Relaxed structures: P-43m Cu3TaSe4(110) on Fd-3m Ge(110)

1 cell of Cu3TaSe4(110) on 2 of Ge(110), with [001] along [001]; the film is strained by +0.7% and +0.7% in the plane and −0.4% along its normal. The learned potential PET-MAD placed the film on the substrate, for up to three pairs of terminations. DFT then relaxed up to 6 Å on each side of the interface, with the rest of the substrate held and the rest of the film rigid, and the same atoms of each slab alone.

The interface (15 Cu, 44 Ge, 4 H, 20 Se and 5 Ta atoms), relaxed in r2SCAN+rVV10:
88
Lattice="0 5.658 0 -8.0016 0 0 0 0 56" pbc="T T F"
H -7.991 1.942 6.642
H -3.99 1.942 6.642
H -6 5.136 6.639
H -1.999 5.136 6.639
Ge -7.998 2.852 7.884
Ge -3.997 2.852 7.884
Ge -5.997 4.229 7.884
Ge -1.997 4.229 7.884
Ge -5.998 0.001 9.856
Ge -1.997 0.001 9.856
Ge -7.998 1.418 9.855
Ge -3.997 1.418 9.855
Ge -8 2.829 11.858
Ge -3.999 2.829 11.858
Ge -5.999 4.246 11.858
Ge -1.998 4.246 11.858
Ge -6.001 0 13.859
Ge -2 0 13.859
Ge -4.001 1.415 13.859
Ge 0 1.415 13.859
Ge -4.001 2.829 15.859
Ge 0 2.829 15.859
Ge -6.001 4.244 15.859
Ge -2 4.244 15.859
Ge -6.001 0 17.859
Ge -2 0 17.859
Ge -4.001 1.415 17.859
Ge 0 1.415 17.859
Ge -4.001 2.829 19.86
Ge 0 2.829 19.86
Ge -6.001 4.244 19.86
Ge -2 4.244 19.86
Ge -6.001 0 21.86
Ge -2 0 21.86
Ge -4.001 1.415 21.86
Ge 0 1.415 21.86
Ge -7.998 2.835 23.866
Ge -4.015 2.805 23.867
Ge -2.019 4.228 23.854
Ge -5.99 4.256 23.886
Ge -2.091 0.018 25.832
Ge -0.01 1.329 25.856
Ge -5.971 5.629 25.925
Ge -4.027 1.535 25.968
Ge -7.865 3.145 27.457
Ge -2.151 4.025 27.692
Ge -5.819 4.379 28.097
Ge -4.104 2.541 28.272
Se -1.486 0.239 29.52
Cu -7.527 4.529 29.691
Se -7.62 3.015 31.53
Se -3.6 3.057 31.501
Ta -1.629 4.438 31.51
Cu -1.657 1.652 31.631
Se -5.622 0.171 33.479
Se -1.627 0.169 33.522
Cu -7.631 4.43 33.503
Cu -3.624 4.411 33.497
Cu -5.628 1.582 35.475
Se -7.619 2.993 35.474
Se -3.634 2.999 35.474
Ta -5.625 4.413 35.472
Se -1.617 0.168 37.435
Se -5.621 0.168 37.47
Cu -7.619 4.418 37.453
Cu -3.622 4.42 37.453
Cu -1.627 1.582 39.434
Se -7.634 2.999 39.433
Se -3.618 2.993 39.433
Ta -1.624 4.413 39.431
Se -5.618 0.168 41.394
Se -1.62 0.168 41.429
Cu -7.622 4.42 41.412
Cu -3.618 4.418 41.412
Cu -5.628 1.582 43.393
Se -7.619 2.993 43.392
Se -3.634 2.999 43.392
Ta -5.625 4.413 43.39
Cu -7.651 4.466 45.33
Se -5.626 0.17 45.384
Se -1.667 0.15 45.375
Cu -3.654 4.367 45.396
Cu -1.599 1.589 47.337
Se -7.582 2.992 47.26
Se -3.581 2.995 47.397
Ta -1.639 4.414 47.386
Cu -7.535 4.658 48.877
Se -1.422 0.234 49.349

The strained slab of P-43m Cu3TaSe4(110) alone (15 Cu, 20 Se and 5 Ta atoms), relaxed in r2SCAN+rVV10:
40
Lattice="0 5.658 0 -8.0016 0 0 0 0 33.6" pbc="T T F"
Se -1.458 0.143 6.887
Cu -7.579 4.527 7.308
Se -3.577 2.936 8.825
Cu -1.596 1.519 8.893
Ta -1.629 4.348 8.871
Se -7.576 2.912 8.973
Se -5.627 0.094 10.849
Cu -3.636 4.301 10.83
Se -1.663 0.097 10.879
Cu -7.662 4.386 10.894
Cu -5.629 1.506 12.843
Se -7.621 2.917 12.842
Se -3.635 2.923 12.842
Ta -5.626 4.337 12.84
Se -5.622 0.092 14.838
Se -1.619 0.092 14.803
Cu -7.621 4.342 14.82
Cu -3.623 4.344 14.821
Cu -1.628 1.506 16.802
Se -7.636 2.923 16.801
Se -3.62 2.917 16.801
Ta -1.626 4.337 16.799
Se -5.62 0.092 18.762
Se -1.621 0.092 18.797
Cu -7.624 4.344 18.78
Cu -3.62 4.342 18.779
Cu -5.629 1.506 20.761
Se -7.621 2.917 20.76
Se -3.635 2.923 20.759
Ta -5.626 4.337 20.758
Se -1.668 0.074 22.742
Cu -7.653 4.39 22.698
Se -5.628 0.093 22.752
Cu -3.655 4.291 22.764
Se -7.583 2.916 24.628
Cu -1.6 1.513 24.704
Se -3.583 2.919 24.765
Ta -1.64 4.338 24.753
Cu -7.536 4.582 26.245
Se -1.424 0.158 26.717
